Relaxed structures: Cmc21 Cs2S3(110) on P-3m1 La2O2S(0001)

1 cell of Cs2S3(110) on 4 of La2O2S(0001), with [1-10] along [1-100]; the film is strained by +4.7% and +1.2% in the plane and −1.9% along its normal. The learned potential PET-MAD placed the film on the substrate, for up to three pairs of terminations. DFT then relaxed up to 6 Å on each side of the interface, with the rest of the substrate held and the rest of the film rigid, and the same atoms of each slab alone.

The interface (12 Cs, 24 La, 24 O and 30 S atoms), relaxed in r2SCAN+rVV10:
90
Lattice="0 7.0017 0 -8.0848 0 0 0 0 51.2" pbc="T T F"
O -4.048 2.33 6.622
O -0.005 2.33 6.622
O -6.069 5.831 6.622
O -2.026 5.831 6.622
La -6.07 1.164 7.19
La -2.027 1.164 7.19
La -4.048 4.665 7.19
La -0.006 4.665 7.19
S -4.047 0.001 9.158
S -0.005 0.001 9.158
S -6.069 3.501 9.158
S -2.026 3.501 9.158
La -4.049 2.331 11.115
La -0.007 2.331 11.115
La -6.071 5.832 11.115
La -2.028 5.832 11.115
O -6.064 1.167 11.747
O -2.021 1.167 11.747
O -4.042 4.668 11.747
O 0 4.668 11.747
O -4.042 2.334 13.527
O 0 2.334 13.527
O -6.064 5.835 13.527
O -2.021 5.835 13.527
La -6.064 1.167 14.162
La -2.021 1.167 14.162
La -4.042 4.668 14.162
La 0 4.668 14.162
S -4.042 0 16.103
S 0 0 16.103
S -6.064 3.501 16.103
S -2.021 3.501 16.103
La -4.042 2.334 18.044
La 0 2.334 18.044
La -6.064 5.835 18.044
La -2.021 5.835 18.044
O -6.064 1.167 18.678
O -2.021 1.167 18.678
O -4.042 4.668 18.678
O 0 4.668 18.678
O -4.042 2.334 20.459
O 0 2.334 20.459
O -6.064 5.835 20.459
O -2.021 5.835 20.459
La -6.063 1.172 21.091
La -2.025 1.167 21.09
La -8.083 4.664 21.094
La -4.045 4.671 21.094
S -6.077 3.512 23.022
S -2.002 3.519 23.044
S -4.044 6.991 23.032
S -0.017 6.993 23.063
La -4.032 2.37 24.877
La -0.031 2.242 25.046
La -6.087 5.893 24.969
La -2.011 5.834 25.06
O -8.007 4.473 25.539
O -2.176 1.166 25.553
O -5.938 1.272 25.602
O -4.097 4.786 25.671
S -0.058 6.41 27.344
Cs -6.075 3.563 27.951
S -0.469 1.186 28.412
Cs -3.858 6.926 28.618
S -3.149 3.383 29.542
S -7.306 1.346 30.079
Cs -0.307 5.095 30.49
S -4.392 4.164 31.025
S -3.367 5.718 31.978
Cs -1.978 1.983 32.358
Cs -6.009 0.624 33.256
S -7.283 4.125 33.536
S -0.375 5.499 34.589
Cs -4.182 4.531 35.243
S -3.236 0.979 35.556
S -7.326 6.156 36.21
Cs -0.153 2.63 36.517
S -4.413 1.669 37.139
S -3.274 3.038 38.223
Cs -1.978 6.591 38.522
Cs -6.009 5.232 39.419
S -7.283 1.731 39.699
S -0.384 3.092 40.763
Cs -4.165 2.255 41.492
S -3.217 5.764 41.641
S -7.356 3.76 42.402
Cs -8.04 0.266 42.73
S -4.261 6.414 43.329
S -3.001 0.564 44.501
Cs -2.165 4.078 44.519

The strained slab of Cmc21 Cs2S3(110) alone (12 Cs and 18 S atoms), relaxed in r2SCAN+rVV10:
30
Lattice="0 7.0017 0 -8.0848 0 0 0 0 30.72" pbc="T T F"
Cs -6.236 3.201 6.768
S -7.069 6.709 6.771
S -0.251 0.876 7.923
Cs -3.993 0.009 8.489
S -3.324 3.509 8.833
S -7.295 1.514 9.617
Cs -0.139 5.036 9.769
S -4.448 4.2 10.454
S -3.258 5.559 11.515
Cs -2.017 2.072 11.833
Cs -6.049 0.713 12.731
S -7.323 4.213 13.011
S -0.414 5.588 14.064
Cs -4.221 4.62 14.717
S -3.276 1.067 15.031
S -7.366 6.245 15.685
Cs -0.192 2.719 15.992
S -4.452 1.758 16.613
S -3.313 3.127 17.697
Cs -2.017 6.68 17.996
Cs -6.049 5.32 18.894
S -7.323 1.819 19.174
S -0.423 3.181 20.238
Cs -4.204 2.344 20.966
S -3.257 5.852 21.116
S -7.396 3.849 21.877
Cs -8.08 0.354 22.205
S -4.3 6.502 22.804
S -3.041 0.653 23.975
Cs -2.204 4.167 23.994
